Relaxed point defects in LaCuS3 (P21)

Each is one defect in a periodic cell, named by the atoms that it adds and removes. Nearby atoms may have rearranged, and its site needn't be the most stable one. Unless it was free, the lattice is the bulk crystal's, which may come from another functional.

One Cu vacancy (Cu11La12S36), relaxed in r2SCAN:
59
Lattice="6.5204 -6.3528 -6.9481 13.0408 0 -13.8961 1.7506 12.7056 13.6626" pbc="T T T"
S 18.851 -4.024 -18.135
La 17.209 -3.237 -15.541
S 14.628 -4.416 -14.353
S 16.356 -1.215 -13.475
La 18.783 -0.011 -12.394
La 13.841 -0.015 -12.158
S 17.254 2.276 -11.3
S 12.343 -4.063 -11.231
S 14.02 -2.811 -11.191
S 10.405 0.396 -9.775
S 12.065 -0.853 -9.748
S 15.29 0.153 -9.607
La 10.651 -3.178 -8.686
La 15.566 3.04 -8.721
Cu 8.812 -0.099 -8.235
S 13.086 1.973 -7.548
S 8.077 -4.397 -7.419
S 14.805 5.15 -6.671
S 9.868 -1.231 -6.561
Cu 14.065 3.125 -5.859
Cu 9.152 3.079 -5.719
La 12.36 -0.059 -5.593
La 17.182 6.332 -5.519
La 7.351 -0.038 -5.294
S 10.83 2.282 -4.392
S 12.467 3.585 -4.345
S 15.727 8.636 -4.341
S 7.517 -2.805 -4.222
S 13.79 6.723 -2.965
S 8.87 0.47 -2.855
S 10.6 5.52 -2.919
S 15.47 5.472 -2.946
S 3.904 0.383 -2.758
S 5.594 -0.857 -2.745
La 14.002 9.499 -1.86
La 9.061 3.33 -1.788
Cu 7.235 -0.047 -1.386
Cu 12.191 6.245 -1.439
Cu 2.265 -0.092 -1.258
S 6.533 2.002 -0.558
S 11.476 8.292 -0.641
S 13.216 11.507 0.214
S 8.351 5.074 0.431
Cu 12.489 9.467 1.028
Cu 2.61 3.085 1.196
Cu 7.576 3.064 1.195
La 10.669 6.299 1.476
S 9.178 8.668 2.495
S 10.86 9.919 2.53
S 5.894 3.532 2.648
S 7.229 6.714 3.931
S 8.938 5.497 4.019
S 3.967 5.493 4.1
La 7.45 9.486 5.069
Cu 5.625 6.271 5.473
S 4.912 8.33 6.286
S 6.704 11.475 7.196
Cu 5.946 9.442 7.986
S 4.362 9.895 9.545
